Relaxed point defects in W2TeSe3 (R3m)

Each is one defect in a periodic cell, named by the atoms that it adds and removes. Nearby atoms may have rearranged, and its site needn't be the most stable one. Unless it was free, the lattice is the bulk crystal's, which may come from another functional.

Se in place of one W atom (Se25Te8W15, charge -1, atomic moments summing to 0.8 μB), loosely relaxed in r2SCAN+rVV10:
48
Lattice="-6.7179 -3.8786 6.7748 0 7.7572 6.7748 -6.7179 3.8786 -6.7748" pbc="T T T"
Te -6.718 3.869 -4.951
Se -8.411 2.897 -1.647
Se -5.027 2.897 -1.647
Se -6.719 5.84 -1.639
W -10.091 1.924 0.009
W -3.343 1.925 0.009
W -6.719 1.988 0.001
W -8.356 4.817 -0.002
W -5.081 4.817 -0.002
W -6.718 7.8 0.006
Se -6.719 5.828 1.642
Se -10.117 0.03 1.678
Se -3.32 0.03 1.677
Se -11.757 2.852 1.682
Se -8.401 2.904 1.655
Se -5.036 2.904 1.655
Se -1.68 2.853 1.683
Se -8.344 8.744 1.692
Se -5.092 8.743 1.693
Te -6.718 -0.011 1.834
Te -10.116 5.807 1.795
Te -3.322 5.806 1.795
Te -6.719 7.744 4.949
Te -10.045 1.925 4.969
Te -3.394 1.924 4.969
Se -8.411 -1.032 5.093
Se -5.027 -1.033 5.094
Se -6.719 1.844 5.134
Se -11.819 4.853 5.079
Se -8.575 4.879 5.067
Se -4.861 4.879 5.066
Se -1.616 4.853 5.077
Se -10.111 7.796 5.099
Se -3.326 7.797 5.098
W -6.719 -1.898 6.769
W -8.331 0.84 6.77
W -5.108 0.839 6.77
W -10.213 3.965 6.77
W -3.221 3.966 6.769
Se -6.716 4.734 6.791
W -11.709 6.748 6.766
W -1.726 6.749 6.766
W -8.541 6.792 6.776
W -4.895 6.792 6.774
Se -6.718 1.838 8.41
Se -8.604 4.899 8.502
Se -4.832 4.898 8.502
Te -6.718 3.869 11.707

Se in place of one W atom (Se25Te8W15, charge -3, atomic moments summing to 0.9 μB), relaxed in r2SCAN+rVV10:
48
Lattice="-6.7179 -3.8786 6.7748 0 7.7572 6.7748 -6.7179 3.8786 -6.7748" pbc="T T T"
Te -6.719 3.868 -4.967
Se -8.411 2.892 -1.652
Se -5.027 2.892 -1.652
Se -6.719 5.839 -1.652
W -10.103 1.914 0.003
W -3.332 1.916 0.002
W -6.718 1.99 0.002
W -8.343 4.812 -0.004
W -5.094 4.812 -0.004
W -6.718 7.801 0.005
Se -10.124 0.037 1.702
Se -3.313 0.037 1.699
Se -11.762 2.852 1.687
Se -8.404 2.898 1.653
Se -5.032 2.898 1.654
Se -1.674 2.853 1.688
Se -6.719 5.823 1.655
Se -8.333 8.745 1.709
Se -5.105 8.746 1.709
Te -6.718 -0.027 1.812
Te -10.12 5.805 1.773
Te -3.316 5.805 1.773
Te -10.041 1.933 4.993
Te -3.397 1.932 4.992
Te -6.719 7.723 4.983
Se -8.406 -1.031 5.078
Se -5.032 -1.031 5.08
Se -6.719 1.862 5.114
Se -11.828 4.856 5.068
Se -8.594 4.866 5.053
Se -4.844 4.865 5.052
Se -1.609 4.855 5.066
Se -10.115 7.796 5.073
Se -3.323 7.796 5.074
W -6.719 -1.884 6.766
W -8.317 0.826 6.766
W -5.119 0.827 6.766
W -10.232 3.988 6.777
W -3.202 3.987 6.775
Se -6.716 4.826 6.787
W -11.686 6.744 6.768
W -1.75 6.743 6.768
W -8.595 6.777 6.78
W -4.842 6.775 6.78
Se -6.717 1.849 8.419
Se -8.618 4.889 8.528
Se -4.817 4.887 8.53
Te -6.719 3.863 11.723

Te in place of one W atom (Se24Te9W15, charge +2), relaxed in r2SCAN+rVV10:
48
Lattice="-6.7179 -3.8786 6.7748 0 7.7572 6.7748 -6.7179 3.8786 -6.7748" pbc="T T T"
Te -6.718 3.885 -4.937
Se -8.405 2.909 -1.657
Se -5.031 2.908 -1.657
Se -6.719 5.816 -1.667
W -10.081 1.953 0.011
W -6.719 1.988 0.001
W -3.353 1.954 0.012
W -8.341 4.811 -0.002
W -5.096 4.811 -0.002
W -6.716 7.748 0.004
Se -10.116 0.035 1.659
Se -3.32 0.035 1.66
Se -11.75 2.829 1.699
Se -1.686 2.83 1.7
Se -8.395 2.917 1.668
Se -5.041 2.917 1.667
Se -6.718 5.805 1.669
Se -8.308 8.748 1.698
Se -5.126 8.749 1.698
Te -10.123 5.835 1.77
Te -3.313 5.837 1.767
Te -6.718 0.017 1.865
Te -6.718 7.769 4.923
Te -10.041 1.952 4.987
Te -3.396 1.953 4.989
Se -8.629 4.939 5.049
Se -8.419 -1.059 5.074
Se -5.017 -1.059 5.075
Se -6.718 1.792 5.135
Se -11.856 4.86 5.066
Se -4.807 4.937 5.053
Se -1.582 4.859 5.068
Se -10.105 7.803 5.121
Se -3.332 7.803 5.123
W -6.719 -1.893 6.767
W -8.326 0.764 6.764
W -5.109 0.766 6.764
W -10.25 4.04 6.761
W -3.189 4.038 6.766
Te -6.721 4.354 6.818
W -11.742 6.755 6.764
W -8.473 6.846 6.778
W -4.964 6.844 6.78
W -1.693 6.756 6.765
Se -6.717 1.767 8.414
Se -8.663 4.958 8.516
Se -4.777 4.955 8.516
Te -6.719 3.887 11.689

Te in place of one W atom (Se24Te9W15, charge +4), relaxed in r2SCAN+rVV10:
48
Lattice="-6.7179 -3.8786 6.7748 0 7.7572 6.7748 -6.7179 3.8786 -6.7748" pbc="T T T"
Te -6.72 3.876 -4.95
Se -8.409 2.914 -1.657
Se -5.031 2.914 -1.656
Se -6.72 5.829 -1.668
W -10.086 1.94 0.009
W -3.355 1.94 0.01
W -6.72 1.993 -0.009
W -8.347 4.828 -0.005
W -5.089 4.829 -0.006
W -6.72 7.757 0.008
Se -10.141 0.049 1.692
Se -3.3 0.049 1.694
Se -11.742 2.82 1.703
Se -1.697 2.821 1.702
Se -8.393 2.92 1.656
Se -5.047 2.921 1.656
Se -6.719 5.815 1.667
Se -8.329 8.752 1.707
Se -5.109 8.751 1.705
Te -6.721 -0.003 1.812
Te -10.088 5.836 1.809
Te -3.35 5.837 1.807
Te -6.719 7.756 4.943
Te -10.063 1.955 4.955
Te -3.376 1.957 4.956
Se -8.428 -1.062 5.076
Se -5.013 -1.062 5.073
Se -6.719 1.714 5.115
Se -11.843 4.863 5.064
Se -8.539 4.949 5.119
Se -4.901 4.947 5.123
Se -1.599 4.863 5.064
Se -10.142 7.825 5.078
Se -3.301 7.825 5.078
W -6.719 -1.879 6.769
W -8.403 0.763 6.772
W -5.036 0.762 6.772
Te -6.725 3.818 6.813
W -10.25 4.011 6.761
W -3.191 4.013 6.766
W -11.709 6.751 6.765
W -1.732 6.751 6.766
W -8.559 6.883 6.762
W -4.881 6.88 6.765
Se -6.718 1.687 8.442
Se -8.566 4.968 8.432
Se -4.878 4.963 8.434
Te -6.722 3.88 11.708

Te in place of one W atom (Se24Te9W15, charge -2), relaxed in r2SCAN+rVV10:
48
Lattice="-6.7179 -3.8786 6.7748 0 7.7572 6.7748 -6.7179 3.8786 -6.7748" pbc="T T T"
Te -6.72 3.868 -4.95
Se -8.412 2.888 -1.652
Se -5.025 2.889 -1.652
Se -6.719 5.827 -1.649
W -10.105 1.927 0.003
W -3.331 1.926 0.003
W -6.718 1.978 -0.002
W -8.353 4.809 -0.007
W -5.086 4.808 -0.005
W -6.718 7.786 0.003
Se -6.72 5.814 1.647
Se -10.122 0.027 1.668
Se -3.316 0.025 1.668
Se -11.765 2.854 1.684
Se -8.404 2.897 1.651
Se -5.032 2.896 1.651
Se -1.673 2.854 1.684
Se -8.343 8.731 1.687
Se -5.096 8.732 1.689
Te -6.718 -0.029 1.823
Te -10.108 5.816 1.786
Te -3.332 5.815 1.789
Te -10.057 1.933 4.97
Te -3.383 1.931 4.966
Se -8.601 4.925 5.013
Se -4.852 4.916 5.03
Te -6.72 7.724 4.955
Se -8.404 -1.027 5.083
Se -5.034 -1.029 5.081
Se -6.72 1.832 5.101
Se -11.821 4.844 5.082
Se -1.615 4.844 5.079
Se -10.115 7.788 5.106
Se -3.324 7.788 5.104
W -6.719 -1.897 6.764
W -8.359 0.833 6.768
W -5.08 0.832 6.767
W -10.211 3.964 6.77
W -3.224 3.961 6.766
Te -6.744 4.234 6.793
W -11.722 6.745 6.767
W -1.716 6.745 6.765
W -8.521 6.801 6.777
W -4.918 6.804 6.774
Se -6.718 1.801 8.452
Se -4.819 4.935 8.541
Se -8.631 4.945 8.562
Te -6.72 3.865 11.703

Te in place of one W atom (Se24Te9W15, charge -4), relaxed in r2SCAN+rVV10:
48
Lattice="-6.7179 -3.8786 6.7748 0 7.7572 6.7748 -6.7179 3.8786 -6.7748" pbc="T T T"
Te -6.721 3.845 -5.003
Se -8.421 2.878 -1.655
Se -5.022 2.879 -1.656
Se -6.721 5.82 -1.656
W -10.114 1.879 -0.002
W -3.326 1.884 -0.003
W -6.719 1.991 -0.004
W -8.359 4.804 -0.011
W -5.082 4.803 -0.011
W -6.72 7.774 0.005
Se -8.414 2.885 1.644
Se -5.026 2.886 1.645
Se -6.72 5.798 1.649
Se -11.763 2.844 1.681
Se -1.677 2.845 1.681
Se -8.33 8.731 1.708
Se -5.111 8.733 1.709
Te -6.721 -0.054 1.778
Se -10.12 0.047 1.761
Se -3.321 0.047 1.755
Te -10.12 5.809 1.775
Te -3.32 5.809 1.771
Te -10.053 1.953 4.982
Te -3.389 1.951 4.98
Se -8.627 4.906 4.998
Se -4.811 4.907 4.992
Te -6.723 7.69 5.013
Se -10.11 7.802 5.017
Se -3.332 7.803 5.02
Se -8.41 -1.043 5.068
Se -5.031 -1.043 5.07
Se -6.72 1.84 5.108
Se -11.829 4.847 5.079
Se -1.611 4.845 5.078
W -6.721 -1.876 6.761
W -8.351 0.815 6.754
W -5.088 0.817 6.755
W -10.229 3.987 6.784
W -3.21 3.984 6.783
Te -6.712 4.453 6.785
W -11.603 6.755 6.774
W -8.644 6.803 6.784
W -4.8 6.801 6.782
W -1.835 6.752 6.773
Se -6.72 1.805 8.42
Se -8.642 4.922 8.584
Se -4.792 4.924 8.59
Te -6.721 3.832 11.766

Te in place of one W atom (Se24Te9W15, charge +1, atomic moments summing to 0.9 μB), relaxed in r2SCAN+rVV10:
48
Lattice="-6.7179 -3.8786 6.7748 0 7.7572 6.7748 -6.7179 3.8786 -6.7748" pbc="T T T"
Te -6.718 3.879 -4.943
Se -6.719 5.824 -1.652
Se -8.411 2.903 -1.65
Se -5.026 2.902 -1.65
W -10.089 1.938 0.011
W -3.345 1.939 0.011
W -6.719 1.991 0.002
W -8.356 4.816 -0.002
W -5.08 4.817 -0.002
W -6.716 7.769 0.004
Se -10.122 0.033 1.668
Se -3.315 0.033 1.669
Se -11.753 2.838 1.69
Se -1.683 2.839 1.691
Se -8.401 2.912 1.661
Se -5.035 2.913 1.66
Se -6.718 5.813 1.652
Se -8.316 8.747 1.696
Se -5.118 8.747 1.696
Te -6.718 0.008 1.849
Te -10.117 5.83 1.784
Te -3.32 5.832 1.781
Te -6.718 7.76 4.939
Te -10.048 1.947 4.974
Te -3.389 1.948 4.975
Se -8.63 4.938 5.047
Se -8.416 -1.049 5.083
Se -5.021 -1.05 5.083
Se -6.718 1.813 5.144
Se -11.847 4.859 5.069
Se -4.806 4.936 5.051
Se -1.59 4.858 5.071
Se -10.111 7.801 5.113
Se -3.326 7.801 5.113
W -6.719 -1.899 6.768
W -8.338 0.798 6.765
W -5.099 0.798 6.765
W -10.243 4.009 6.763
W -3.193 4.008 6.767
Te -6.721 4.374 6.811
W -11.731 6.752 6.765
W -8.497 6.839 6.778
W -4.939 6.838 6.779
W -1.705 6.752 6.765
Se -6.717 1.79 8.404
Se -8.663 4.953 8.519
Se -4.776 4.95 8.517
Te -6.719 3.88 11.696

Te in place of one W atom (Se24Te9W15, charge +3, atomic moments summing to 0.8 μB), relaxed in r2SCAN+rVV10:
48
Lattice="-6.7179 -3.8786 6.7748 0 7.7572 6.7748 -6.7179 3.8786 -6.7748" pbc="T T T"
Te -6.72 3.87 -4.953
Se -8.413 2.91 -1.655
Se -5.028 2.909 -1.654
Se -6.721 5.832 -1.646
W -10.09 1.935 0.008
W -3.349 1.935 0.009
W -6.721 1.999 -0.009
W -8.37 4.826 -0.006
W -5.068 4.827 -0.006
W -6.72 7.781 0.007
Se -6.72 5.819 1.644
Se -10.145 0.052 1.697
Se -3.295 0.053 1.699
Se -11.745 2.829 1.696
Se -1.694 2.831 1.696
Se -8.398 2.915 1.653
Se -5.043 2.916 1.653
Se -8.339 8.751 1.7
Se -5.099 8.75 1.698
Te -6.721 -0.015 1.796
Te -10.086 5.836 1.822
Te -3.354 5.836 1.821
Te -10.067 1.954 4.942
Te -3.374 1.956 4.944
Te -6.719 7.746 4.955
Se -8.425 -1.05 5.08
Se -5.016 -1.052 5.079
Se -6.719 1.723 5.118
Se -11.831 4.861 5.072
Se -1.61 4.862 5.072
Se -8.536 4.954 5.118
Se -4.905 4.953 5.121
Se -10.146 7.828 5.07
Se -3.296 7.827 5.071
W -6.72 -1.883 6.768
W -8.408 0.791 6.772
W -5.032 0.789 6.772
Te -6.725 3.804 6.818
W -10.232 3.978 6.764
W -3.207 3.98 6.766
W -11.701 6.752 6.765
W -1.74 6.752 6.766
W -8.582 6.873 6.761
W -4.858 6.872 6.764
Se -6.718 1.693 8.444
Se -8.566 4.973 8.439
Se -4.877 4.969 8.439
Te -6.722 3.874 11.709

Te in place of one W atom (Se24Te9W15, charge -1, atomic moments summing to 0.8 μB), loosely relaxed in r2SCAN+rVV10:
48
Lattice="-6.7179 -3.8786 6.7748 0 7.7572 6.7748 -6.7179 3.8786 -6.7748" pbc="T T T"
Te -6.719 3.865 -4.948
Se -8.414 2.886 -1.65
Se -5.026 2.886 -1.65
Se -6.721 5.826 -1.641
W -10.099 1.919 0.006
W -3.338 1.92 0.006
W -6.72 1.978 -0.001
W -8.363 4.806 -0.006
W -5.077 4.807 -0.006
W -6.72 7.786 0.003
Se -6.721 5.813 1.637
Se -10.124 0.024 1.673
Se -3.315 0.025 1.673
Se -11.76 2.841 1.681
Se -1.679 2.843 1.681
Se -8.406 2.896 1.652
Se -5.034 2.895 1.651
Se -8.336 8.734 1.69
Se -5.102 8.733 1.69
Te -6.719 -0.021 1.835
Te -10.114 5.812 1.789
Te -3.33 5.812 1.791
Te -6.72 7.731 4.949
Te -10.056 1.931 4.96
Te -3.388 1.93 4.961
Se -8.615 4.924 5.026
Se -4.828 4.922 5.031
Se -8.411 -1.043 5.085
Se -5.029 -1.045 5.085
Se -6.72 1.824 5.132
Se -11.828 4.845 5.078
Se -1.61 4.846 5.076
Se -10.114 7.787 5.104
Se -3.325 7.788 5.103
W -6.72 -1.908 6.764
W -8.355 0.823 6.764
W -5.09 0.821 6.763
W -10.224 3.962 6.767
W -3.212 3.964 6.766
Te -6.726 4.338 6.805
W -11.721 6.743 6.766
W -1.717 6.744 6.765
W -8.522 6.808 6.778
W -4.916 6.809 6.777
Se -6.719 1.8 8.413
Se -8.649 4.941 8.547
Se -4.793 4.939 8.541
Te -6.72 3.862 11.701

Te in place of one W atom (Se24Te9W15, charge -3, atomic moments summing to 0.8 μB), relaxed in r2SCAN+rVV10:
48
Lattice="-6.7179 -3.8786 6.7748 0 7.7572 6.7748 -6.7179 3.8786 -6.7748" pbc="T T T"
Te -6.721 3.861 -4.969
Se -8.417 2.88 -1.654
Se -5.026 2.881 -1.655
Se -6.721 5.825 -1.651
W -10.112 1.905 0.001
W -3.328 1.909 0
W -6.721 1.981 -0.002
W -8.355 4.802 -0.009
W -5.086 4.802 -0.009
W -6.719 7.787 0.004
Se -8.41 2.888 1.649
Se -5.031 2.888 1.649
Se -6.721 5.807 1.646
Se -10.131 0.037 1.711
Se -3.311 0.038 1.708
Se -11.766 2.85 1.683
Se -1.675 2.851 1.684
Se -8.333 8.73 1.703
Se -5.108 8.731 1.705
Te -6.72 -0.049 1.798
Te -10.116 5.81 1.777
Te -3.325 5.809 1.774
Te -10.054 1.939 4.977
Te -3.388 1.938 4.977
Se -8.622 4.91 5.013
Se -4.813 4.912 5.004
Te -6.722 7.699 4.991
Se -8.407 -1.035 5.073
Se -5.035 -1.035 5.075
Se -6.721 1.843 5.105
Se -11.83 4.845 5.072
Se -1.611 4.844 5.072
Se -10.122 7.794 5.065
Se -3.321 7.795 5.066
W -6.722 -1.887 6.762
W -8.347 0.821 6.759
W -5.093 0.824 6.76
W -10.234 3.977 6.775
W -3.207 3.975 6.775
Te -6.708 4.396 6.793
W -11.678 6.742 6.77
W -1.762 6.741 6.769
W -8.596 6.798 6.781
W -4.846 6.794 6.78
Se -6.72 1.81 8.433
Se -8.647 4.927 8.566
Se -4.786 4.931 8.575
Te -6.721 3.853 11.726

W in place of one Se atom (Se23Te8W17, charge -2, atomic moments summing to 1.6 μB), relaxed in r2SCAN+rVV10:
48
Lattice="-6.7179 -3.8786 6.7748 0 7.7572 6.7748 -6.7179 3.8786 -6.7748" pbc="T T T"
Te -6.692 3.935 -5.032
Se -6.732 5.85 -1.777
Se -8.497 2.853 -1.709
Se -5.056 2.875 -1.716
W -3.348 1.962 -0.054
W -5.175 4.798 -0.077
W -8.317 4.854 -0.105
W -6.743 7.731 -0.059
W -6.738 1.98 -0.037
W -9.957 1.614 0.113
Se -11.669 2.947 1.546
Se -3.318 0.025 1.583
Se -8.384 2.928 1.62
Se -5.041 2.891 1.595
Se -1.658 2.916 1.602
Se -6.761 5.816 1.609
Se -8.409 8.743 1.581
Se -5.104 8.678 1.637
Se -10.084 -0.213 1.817
Te -6.69 -0.005 1.825
Te -10.063 5.822 1.79
Te -3.436 5.774 1.773
Te -3.445 1.902 4.841
Te -10.106 1.927 4.934
Te -6.746 7.717 4.942
Se -8.355 -0.923 5.065
Se -6.801 2.036 5.07
Se -11.783 4.824 5.083
Se -8.415 4.819 5.117
Se -5.1 4.837 5.118
Se -1.689 4.843 5.06
Se -10.046 7.65 5.098
Se -3.344 7.787 5.068
W -4.457 -0.674 5.504
W -6.639 -1.794 6.672
W -3.381 3.919 6.725
W -4.974 6.769 6.74
W -1.695 6.778 6.695
W -8.334 0.984 6.763
W -5.284 1.167 6.828
W -10.113 3.929 6.765
W -6.786 3.888 6.808
W -11.655 6.7 6.768
W -8.456 6.68 6.81
Se -5.025 4.86 8.403
Se -8.439 4.801 8.473
Se -6.865 2.021 8.573
Te -6.603 3.952 11.678

W in place of one Se atom (Se23Te8W17, charge -4), loosely relaxed in r2SCAN+rVV10:
48
Lattice="-6.7179 -3.8786 6.7748 0 7.7572 6.7748 -6.7179 3.8786 -6.7748" pbc="T T T"
Te -6.675 3.938 -5.043
Se -6.751 5.874 -1.825
Se -8.525 2.858 -1.704
Se -5.065 2.867 -1.7
W -5.292 4.796 -0.063
W -8.267 4.869 -0.09
W -3.346 1.929 -0.041
W -6.758 1.99 -0.011
W -6.736 7.703 -0.043
W -10.01 1.57 0.118
Se -3.325 0.024 1.634
Se -8.43 2.916 1.63
Se -5.044 2.879 1.61
Se -1.67 2.909 1.624
Se -11.677 2.958 1.572
Se -8.402 8.744 1.599
Te -3.443 5.738 1.736
Se -6.778 5.83 1.684
Se -5.102 8.672 1.657
Te -6.697 -0.007 1.832
Te -10.049 5.814 1.795
Se -10.073 -0.211 1.881
Te -3.427 1.906 4.827
Te -10.117 1.898 5.004
Te -6.746 7.721 4.98
Se -8.364 -0.926 5.066
Se -6.775 2.045 5.054
Se -11.779 4.821 5.098
Se -8.411 4.817 5.128
Se -5.091 4.84 5.136
Se -1.697 4.843 5.09
Se -10.042 7.653 5.062
Se -3.343 7.785 5.055
W -4.411 -0.632 5.568
W -6.649 -1.749 6.682
W -1.73 6.786 6.716
W -8.25 0.98 6.779
W -10.111 3.945 6.784
W -6.777 3.88 6.821
W -3.386 3.926 6.76
W -11.592 6.697 6.789
W -8.487 6.687 6.822
W -4.941 6.779 6.759
W -5.295 1.182 6.855
Se -5.031 4.868 8.429
Se -8.435 4.8 8.488
Se -6.852 2.033 8.626
Te -6.598 3.95 11.731

W in place of one Se atom (Se23Te8W17, charge +1, atomic moments summing to 0.9 μB), loosely relaxed in r2SCAN+rVV10:
48
Lattice="-6.7179 -3.8786 6.7748 0 7.7572 6.7748 -6.7179 3.8786 -6.7748" pbc="T T T"
Te -6.632 3.966 -4.894
Se -8.39 2.917 -1.634
Se -5.015 2.896 -1.637
Se -6.708 5.873 -1.626
W -3.355 1.945 0.026
W -10.163 1.977 -0.011
W -6.71 1.992 0.002
W -8.322 4.828 0.011
W -5.087 4.824 0.01
W -6.725 7.773 0.062
Se -10.096 0.029 1.647
Se -8.408 2.911 1.643
Se -1.662 2.946 1.647
Se -3.353 0.018 1.698
Se -5.037 2.909 1.671
Se -6.705 5.82 1.685
Se -8.396 8.728 1.724
Se -5.034 8.732 1.691
Te -6.732 0.003 1.847
W -11.672 2.931 1.778
Te -3.366 5.821 1.834
Te -10.097 5.704 1.88
Te -10.135 1.975 4.92
Se -5.03 -0.99 5.002
Te -3.349 1.938 4.978
Te -6.705 7.741 4.969
Se -8.432 -0.978 5.121
Se -6.746 1.964 5.114
Se -11.799 4.833 5.148
Se -8.38 4.833 5.14
Se -10.079 7.743 5.123
Se -5.038 4.824 5.178
Se -1.684 4.853 5.192
Se -3.346 7.758 5.177
W -8.391 0.951 6.742
W -6.631 -1.809 6.771
W -5.114 0.839 6.759
W -10.087 3.938 6.786
W -6.725 3.873 6.811
W -3.365 3.904 6.84
W -11.707 6.747 6.787
W -8.446 6.75 6.783
W -4.986 6.749 6.82
W -1.707 6.779 6.839
Se -6.749 1.887 8.418
Se -8.405 4.842 8.453
Se -5.056 4.829 8.479
Te -6.728 3.88 11.749

W in place of one Se atom (Se23Te8W17, charge -1, atomic moments summing to 0.8 μB), relaxed in r2SCAN+rVV10:
48
Lattice="-6.7179 -3.8786 6.7748 0 7.7572 6.7748 -6.7179 3.8786 -6.7748" pbc="T T T"
Te -6.69 3.935 -5.028
Se -6.747 5.83 -1.755
Se -8.475 2.843 -1.729
Se -5.052 2.869 -1.709
W -3.335 1.969 -0.052
W -8.37 4.82 -0.115
W -5.156 4.798 -0.076
W -6.76 7.732 -0.061
W -6.74 1.957 -0.037
W -9.93 1.651 0.115
Se -3.311 0.026 1.58
Se -11.662 2.949 1.555
Se -8.364 2.933 1.633
Se -5.041 2.888 1.589
Se -1.649 2.917 1.608
Se -6.779 5.797 1.582
Se -8.416 8.745 1.579
Se -5.115 8.672 1.636
Se -10.085 -0.196 1.799
Te -6.681 -0.013 1.834
Te -10.064 5.83 1.798
Te -3.442 5.779 1.792
Te -3.448 1.915 4.822
Te -10.108 1.931 4.922
Te -6.74 7.705 4.93
Se -8.347 -0.92 5.07
Se -6.806 2.034 5.086
Se -11.791 4.818 5.083
Se -8.419 4.819 5.123
Se -5.103 4.841 5.116
Se -1.695 4.845 5.057
Se -10.044 7.661 5.115
Se -3.339 7.793 5.069
W -4.447 -0.663 5.487
W -6.634 -1.796 6.686
W -3.39 3.92 6.721
W -4.974 6.772 6.739
W -1.688 6.781 6.694
W -8.359 0.98 6.766
W -5.265 1.167 6.827
W -10.121 3.921 6.767
W -6.784 3.897 6.812
W -11.668 6.697 6.767
W -8.443 6.684 6.813
Se -5.025 4.863 8.404
Se -8.445 4.802 8.474
Se -6.866 2.017 8.562
Te -6.596 3.955 11.675

W in place of one Se atom (Se23Te8W17, charge -3, atomic moments summing to 0.8 μB), relaxed in r2SCAN+rVV10:
48
Lattice="-6.7179 -3.8786 6.7748 0 7.7572 6.7748 -6.7179 3.8786 -6.7748" pbc="T T T"
Te -6.681 3.939 -5.039
Se -6.737 5.869 -1.831
Se -8.522 2.854 -1.69
Se -5.066 2.871 -1.716
W -3.359 1.945 -0.056
W -5.267 4.798 -0.074
W -8.255 4.881 -0.095
W -6.718 7.707 -0.057
W -6.747 1.986 -0.029
W -10.002 1.584 0.108
Se -3.319 0.02 1.589
Se -8.419 2.923 1.611
Se -5.046 2.885 1.602
Se -1.676 2.918 1.603
Se -11.681 2.956 1.552
Se -8.401 8.739 1.571
Se -5.096 8.673 1.645
Se -6.763 5.836 1.669
Te -3.438 5.751 1.732
Se -10.075 -0.227 1.832
Te -6.69 -0.001 1.827
Te -10.059 5.814 1.764
Te -3.43 1.899 4.857
Te -6.745 7.731 4.945
Te -10.116 1.902 4.977
Se -6.788 2.05 5.029
Se -8.367 -0.921 5.062
Se -11.777 4.82 5.074
Se -8.408 4.819 5.115
Se -5.098 4.842 5.107
Se -1.677 4.844 5.069
Se -10.041 7.637 5.084
Se -3.342 7.781 5.06
W -4.468 -0.676 5.514
W -6.649 -1.768 6.673
W -3.388 3.925 6.719
W -4.969 6.769 6.738
W -1.694 6.784 6.695
W -8.265 0.993 6.762
W -5.309 1.173 6.82
W -10.113 3.943 6.765
W -6.768 3.881 6.801
W -11.635 6.688 6.769
W -8.448 6.683 6.808
Se -5.022 4.862 8.406
Se -8.427 4.798 8.466
Se -6.847 2.03 8.604
Te -6.598 3.96 11.688

W in place of one Te atom (Se24Te7W17, charge -2, atomic moments summing to 1.6 μB), loosely relaxed in r2SCAN+rVV10:
48
Lattice="-6.7179 -3.8786 6.7748 0 7.7572 6.7748 -6.7179 3.8786 -6.7748" pbc="T T T"
W -7.314 4.219 -5.569
Se -5.011 2.898 -1.65
Se -8.326 2.879 -1.644
Se -6.66 5.779 -1.648
W -10.069 1.983 -0.013
W -6.655 1.98 0.039
W -8.325 4.813 -0.009
W -5.058 4.782 0.039
W -6.746 7.719 -0.007
W -3.405 1.975 0.059
Se -3.234 -0.032 1.678
Se -10.186 0.054 1.681
Se -1.584 2.822 1.681
Se -11.686 2.942 1.658
Se -8.377 2.896 1.652
Se -5.03 2.909 1.743
Se -6.703 5.804 1.663
Se -8.388 8.641 1.662
Se -5.142 8.795 1.687
Te -10.044 5.796 1.843
Te -6.705 -0.022 1.876
Te -3.337 5.819 1.872
Se -4.846 -0.901 4.949
Te -3.307 1.906 4.888
Te -10.055 1.96 4.999
Se -1.639 4.642 4.953
Te -6.721 7.726 4.992
Se -8.426 -0.962 5.133
Se -6.715 1.963 5.144
Se -5.055 4.828 5.142
Se -3.372 7.776 5.138
Se -11.785 4.887 5.174
Se -8.413 4.857 5.181
Se -10.127 7.757 5.176
W -6.503 -1.694 6.631
W -1.777 6.473 6.637
W -5.001 0.954 6.738
W -3.326 3.849 6.739
W -8.321 0.925 6.802
W -6.721 3.882 6.811
W -10.109 3.96 6.83
W -4.964 6.739 6.8
W -11.846 6.837 6.838
W -8.473 6.771 6.826
Se -6.663 1.929 8.429
Se -5 4.802 8.429
Se -8.408 4.855 8.476
Te -6.785 3.915 11.719

W in place of one Te atom (Se24Te7W17, charge -1, atomic moments summing to 0.8 μB), loosely relaxed in r2SCAN+rVV10:
48
Lattice="-6.7179 -3.8786 6.7748 0 7.7572 6.7748 -6.7179 3.8786 -6.7748" pbc="T T T"
Se -8.318 2.878 -1.651
Se -4.984 2.878 -1.625
Se -6.652 5.771 -1.649
W -10.052 1.973 -0.013
W -6.658 1.978 0.039
W -8.317 4.805 -0.01
W -5.043 4.779 0.041
W -6.74 7.713 -0.007
W -3.336 1.949 0.065
W -0.617 0.342 1.212
Se -11.692 2.94 1.64
Se -8.39 8.647 1.65
Se -3.249 -0.038 1.694
Se -10.195 0.058 1.682
Se -1.577 2.846 1.704
Se -8.372 2.896 1.657
Se -5.003 2.889 1.723
Se -6.695 5.797 1.664
Se -5.152 8.802 1.686
Te -10.039 5.792 1.842
Te -6.702 -0.03 1.867
Te -3.333 5.825 1.871
Te -3.305 1.902 4.888
Se -4.856 -0.906 4.968
Te -10.052 1.966 5.001
Se -1.641 4.646 4.965
Te -6.722 7.72 5
Se -8.426 -0.941 5.115
Se -6.713 1.975 5.14
Se -5.061 4.82 5.134
Se -3.383 7.778 5.125
Se -11.791 4.891 5.172
Se -8.421 4.861 5.182
Se -10.133 7.756 5.171
W -6.541 -1.688 6.629
W -1.8 6.49 6.632
W -5.008 0.968 6.738
W -3.342 3.848 6.739
W -8.305 0.934 6.803
W -6.723 3.89 6.813
W -10.116 3.967 6.829
W -4.954 6.715 6.798
W -11.855 6.844 6.829
W -8.489 6.774 6.828
Se -6.66 1.94 8.434
Se -5.004 4.795 8.437
Se -8.416 4.86 8.479
Te -6.793 3.918 11.71
